Relaxed structures: P-3m1 La2O2S(01-11) on Pm-3m SrTiO3(100)

2 cells of La2O2S(01-11) on 4 of SrTiO3(100), with [2-1-10] along [010]; the film is strained by +0.5% and −3.5% in the plane and +1.5% along its normal. The learned potential PET-MAD placed the film on the substrate, for up to three pairs of terminations. DFT then relaxed up to 6 Å on each side of the interface, with the rest of the substrate held and the rest of the film rigid, and the same atoms of each slab alone.

The interface (24 La, 84 O, 12 S, 20 Sr and 20 Ti atoms), relaxed in r2SCAN+rVV10:
160
Lattice="3.902 0 0 0 15.6079 0 0 0 50.4" pbc="T T F"
O 1.948 1.948 6.902
O 1.948 5.85 6.902
O 1.948 9.752 6.902
O 1.948 13.654 6.902
Sr 0.004 0.002 7.11
Sr 0.004 3.904 7.11
Sr 0.004 7.806 7.11
Sr 0.004 11.708 7.11
O 3.901 1.949 8.848
Ti 1.952 1.952 8.802
O 1.95 3.9 8.847
Ti 1.952 5.854 8.802
O 3.901 5.851 8.848
O 1.95 7.802 8.847
Ti 1.952 9.756 8.802
O 3.901 9.753 8.848
O 1.95 11.704 8.847
Ti 1.952 13.658 8.802
O 3.901 13.655 8.848
O 1.95 15.606 8.847
O 1.95 1.949 10.813
O 1.95 5.851 10.813
O 1.95 9.753 10.813
O 1.95 13.655 10.813
Sr 0.002 0.001 10.856
Sr 0.002 3.903 10.856
Sr 0.002 7.805 10.856
Sr 0.002 11.707 10.856
O 1.951 0 12.748
O 0 1.951 12.748
Ti 1.951 1.951 12.748
O 1.951 3.902 12.748
O 0 5.853 12.748
Ti 1.951 5.853 12.748
O 1.951 7.804 12.748
O 0 9.755 12.748
Ti 1.951 9.755 12.748
O 1.951 11.706 12.748
O 0 13.657 12.748
Ti 1.951 13.657 12.748
Sr 0 0 14.699
O 1.951 1.951 14.699
Sr 0 3.902 14.699
O 1.951 5.853 14.699
Sr 0 7.804 14.699
O 1.951 9.755 14.699
Sr 0 11.706 14.699
O 1.951 13.657 14.699
O 1.951 0 16.651
O 0 1.951 16.651
Ti 1.951 1.951 16.651
O 1.951 3.902 16.651
O 0 5.853 16.651
Ti 1.951 5.853 16.651
O 1.951 7.804 16.651
O 0 9.755 16.651
Ti 1.951 9.755 16.651
O 1.951 11.706 16.651
O 0 13.657 16.651
Ti 1.951 13.657 16.651
Sr 0 0 18.601
O 1.951 1.951 18.601
Sr 0 3.902 18.601
O 1.951 5.853 18.601
Sr 0 7.804 18.601
O 1.951 9.755 18.601
Sr 0 11.706 18.601
O 1.951 13.657 18.601
O 0.059 1.937 20.531
Ti 1.957 1.985 20.544
O 1.972 3.895 20.501
O 3.892 5.848 20.542
Ti 1.914 5.874 20.543
O 3.853 9.741 20.529
Ti 1.929 9.789 20.543
O 1.942 11.698 20.5
O 0.02 13.652 20.542
Ti 1.967 13.678 20.542
O 1.929 7.791 20.603
O 1.984 15.595 20.603
Sr 0.101 0.042 22.535
O 2.13 2.04 22.487
Sr 3.895 3.942 22.499
O 1.907 5.718 22.498
Sr 3.796 7.849 22.535
O 1.779 9.845 22.487
Sr 0.001 11.743 22.498
O 1.999 13.521 22.497
O 0.242 1.927 24.349
O 3.844 5.839 24.324
O 0.059 13.641 24.32
O 1.999 15.557 24.35
Ti 2.099 2.047 24.414
Ti 1.751 5.921 24.389
O 1.904 7.755 24.351
O 3.666 9.73 24.351
Ti 1.797 9.852 24.416
Ti 2.152 13.723 24.387
O 2.082 3.901 24.714
O 1.823 11.703 24.716
O 2.531 1.675 26.285
O 1.379 9.479 26.289
La 0.625 0.513 26.814
La 3.288 8.316 26.809
S 1.253 6.101 27.048
S 2.661 13.906 27.048
La 2.89 3.826 27.176
La 1.026 11.63 27.183
O 0.824 2.737 28.002
O 3.088 10.542 28.003
O 0.87 0.087 29.183
O 3.045 7.89 29.182
La 1.067 6.782 30.008
La 2.847 14.586 30.009
S 2.936 4.51 30.163
S 0.979 12.314 30.164
La 0.927 2.238 30.33
La 2.988 10.04 30.331
O 2.873 1.109 31.129
O 1.044 8.913 31.129
O 0.981 6.301 32.377
O 2.932 14.105 32.377
La 2.933 5.18 33.164
La 0.982 12.984 33.164
S 0.982 2.902 33.335
S 2.933 10.707 33.335
La 2.936 0.622 33.51
La 0.985 8.426 33.51
O 2.936 7.305 34.3
O 0.985 15.108 34.3
O 2.932 4.715 35.549
O 0.981 12.519 35.549
La 0.982 3.594 36.336
La 2.933 11.397 36.336
S 2.933 1.316 36.507
S 0.982 9.12 36.507
La 2.936 6.839 36.682
La 0.985 14.643 36.682
O 0.985 5.718 37.472
O 2.936 13.522 37.472
O 0.981 3.129 38.722
O 2.932 10.933 38.722
La 2.931 2.002 39.463
La 0.98 9.806 39.463
S 2.932 7.526 39.649
S 0.98 15.33 39.649
La 0.982 5.258 39.865
La 2.933 13.061 39.865
O 2.934 4.133 40.634
O 0.983 11.937 40.634
O 2.933 1.491 41.767
O 0.982 9.295 41.767
La 0.979 0.422 42.556
La 2.93 8.226 42.556
S 0.98 5.987 42.92
S 2.931 13.791 42.92
La 2.933 3.623 42.979
La 0.982 11.427 42.979
O 0.983 2.504 43.568
O 2.934 10.308 43.568

The strained slab of P-3m1 La2O2S(01-11) alone (24 La, 24 O and 12 S atoms), relaxed in r2SCAN+rVV10:
60
Lattice="3.902 0 0 0 15.6079 0 0 0 30.72" pbc="T T F"
O 2.938 1.773 6.674
O 0.986 9.577 6.674
La 0.987 0.658 7.28
La 2.937 8.462 7.28
S 0.987 6.102 7.353
S 2.938 13.906 7.353
La 2.938 3.861 7.692
La 0.986 11.664 7.692
O 0.987 2.791 8.484
O 2.937 10.595 8.484
O 0.987 0.131 9.627
O 2.938 7.935 9.627
La 0.987 6.812 10.401
La 2.938 14.616 10.401
S 2.938 4.54 10.608
S 0.987 12.345 10.608
La 0.987 2.267 10.804
La 2.938 10.071 10.804
O 2.938 1.137 11.567
O 0.987 8.941 11.567
O 0.985 6.34 12.809
O 2.936 14.144 12.809
La 2.937 5.218 13.596
La 0.986 13.022 13.596
S 0.987 2.941 13.767
S 2.938 10.745 13.767
La 2.941 0.66 13.942
La 0.99 8.464 13.942
O 2.94 7.343 14.732
O 0.989 15.147 14.732
O 2.936 4.754 15.982
O 0.985 12.558 15.982
La 0.986 3.632 16.768
La 2.937 11.436 16.768
S 2.938 1.355 16.939
S 0.987 9.159 16.939
La 2.941 6.878 17.114
La 0.99 14.682 17.114
O 0.989 5.757 17.904
O 2.94 13.561 17.904
O 0.985 3.167 19.154
O 2.936 10.972 19.154
La 2.936 2.04 19.895
La 0.985 9.844 19.895
S 2.936 7.565 20.082
S 0.985 15.368 20.082
La 0.987 5.296 20.297
La 2.938 13.1 20.297
O 2.939 4.172 21.066
O 0.988 11.976 21.066
O 2.937 1.529 22.199
O 0.986 9.333 22.199
La 0.984 0.461 22.988
La 2.935 8.265 22.988
La 2.938 3.661 23.412
S 0.985 6.026 23.352
La 0.987 11.465 23.412
S 2.936 13.829 23.352
O 0.988 2.542 24
O 2.939 10.346 24

The interface (24 La, 84 O, 12 S, 20 Sr and 20 Ti atoms), relaxed in r2SCAN+rVV10:
160
Lattice="3.902 0 0 0 15.6079 0 0 0 50.4" pbc="T T F"
O 1.989 0.034 6.786
O 0.046 1.979 6.792
O 1.989 3.936 6.786
O 0.046 5.881 6.792
O 1.989 7.838 6.786
O 0.046 9.783 6.792
O 1.989 11.74 6.786
O 0.046 13.685 6.792
Ti 1.89 1.905 6.88
Ti 1.89 5.807 6.88
Ti 1.89 9.709 6.88
Ti 1.89 13.611 6.88
Sr 3.867 3.886 8.62
Sr 3.867 7.788 8.62
Sr 3.867 11.69 8.62
Sr 3.867 15.592 8.62
O 1.97 1.957 8.72
O 1.97 5.859 8.72
O 1.97 9.761 8.72
O 1.97 13.663 8.72
O 1.979 0.001 10.671
Ti 1.908 1.948 10.688
O 0.022 1.952 10.671
O 1.979 3.902 10.671
Ti 1.908 5.85 10.688
O 0.022 5.854 10.671
O 1.979 7.804 10.671
O 0.022 9.755 10.671
Ti 1.908 9.752 10.688
O 1.979 11.706 10.671
O 0.022 13.658 10.671
Ti 1.908 13.654 10.688
Sr 0 0 12.61
O 1.951 1.951 12.61
Sr 0 3.902 12.61
O 1.951 5.853 12.61
Sr 0 7.804 12.61
O 1.951 9.755 12.61
Sr 0 11.706 12.61
O 1.951 13.657 12.61
O 1.951 0 14.561
O 0 1.951 14.561
Ti 1.951 1.951 14.561
O 1.951 3.902 14.561
O 0 5.853 14.561
Ti 1.951 5.853 14.561
O 1.951 7.804 14.561
O 0 9.755 14.561
Ti 1.951 9.755 14.561
O 1.951 11.706 14.561
O 0 13.657 14.561
Ti 1.951 13.657 14.561
Sr 0 0 16.512
O 1.951 1.951 16.512
Sr 0 3.902 16.512
O 1.951 5.853 16.512
Sr 0 7.804 16.512
O 1.951 9.755 16.512
Sr 0 11.706 16.512
O 1.951 13.657 16.512
O 1.951 0 18.463
O 0 1.951 18.463
Ti 1.951 1.951 18.463
O 1.951 3.902 18.463
O 0 5.853 18.463
Ti 1.951 5.853 18.463
O 1.951 7.804 18.463
O 0 9.755 18.463
Ti 1.951 9.755 18.463
O 1.951 11.706 18.463
O 0 13.657 18.463
Ti 1.951 13.657 18.463
Sr 0.012 0.005 20.36
O 1.927 1.957 20.407
Sr 3.88 3.899 20.367
O 1.882 5.849 20.402
Sr 3.887 7.808 20.36
O 1.976 9.761 20.408
Sr 0.019 11.703 20.367
O 2.021 13.652 20.403
O 1.982 0.004 22.335
O 3.803 5.844 22.333
O 1.921 7.807 22.335
O 0.099 13.648 22.334
Ti 1.941 1.965 22.405
O 3.87 1.973 22.355
O 1.903 3.904 22.354
Ti 1.867 5.845 22.386
O 0.033 9.777 22.356
Ti 1.955 9.768 22.406
O 2 11.708 22.356
Ti 2.028 13.649 22.386
Sr 0.093 0.005 24.02
Sr 3.804 7.808 24.021
Sr 3.794 3.906 24.128
Sr 0.102 11.71 24.128
O 1.854 1.956 24.347
O 1.693 5.843 24.317
O 2.05 9.76 24.348
O 2.209 13.648 24.317
O 3.15 7.445 26.331
O 0.746 15.25 26.331
La 1.212 6.294 26.917
La 2.685 14.099 26.916
S 3.071 4.002 27.054
S 0.825 11.807 27.053
La 1.004 1.743 27.27
La 2.891 9.547 27.268
O 2.845 0.682 28.098
O 1.05 8.486 28.098
O 1.038 5.809 29.291
O 2.857 13.613 29.291
La 2.975 4.698 30.078
La 0.92 12.502 30.077
S 0.979 2.426 30.24
S 2.916 10.23 30.239
La 2.897 0.156 30.429
La 0.998 7.96 30.429
O 2.956 6.829 31.22
O 0.939 14.633 31.22
O 2.921 4.211 32.465
O 0.97 12.015 32.465
La 0.971 3.089 33.252
La 2.922 10.893 33.252
S 2.923 0.812 33.423
S 0.972 8.616 33.423
La 2.925 6.335 33.598
La 0.974 14.139 33.598
O 0.974 5.214 34.388
O 2.925 13.018 34.388
O 0.97 2.624 35.638
O 2.921 10.428 35.638
La 2.922 1.503 36.425
La 0.971 9.307 36.425
S 2.923 7.03 36.596
S 0.972 14.834 36.596
La 0.974 4.749 36.771
La 2.925 12.553 36.771
O 2.925 3.628 37.561
O 0.974 11.432 37.561
O 2.921 1.038 38.811
O 0.97 8.842 38.811
La 2.92 7.715 39.552
La 0.969 15.519 39.552
S 0.97 5.435 39.738
S 2.921 13.239 39.738
La 2.922 3.167 39.954
La 0.971 10.971 39.954
O 0.973 2.043 40.722
O 2.924 9.847 40.722
O 2.922 7.204 41.856
O 0.971 15.008 41.856
La 0.969 6.136 42.645
La 2.92 13.94 42.645
S 2.921 3.896 43.009
S 0.97 11.7 43.009
La 0.971 1.532 43.068
La 2.922 9.336 43.068
O 2.923 0.413 43.657
O 0.972 8.217 43.657
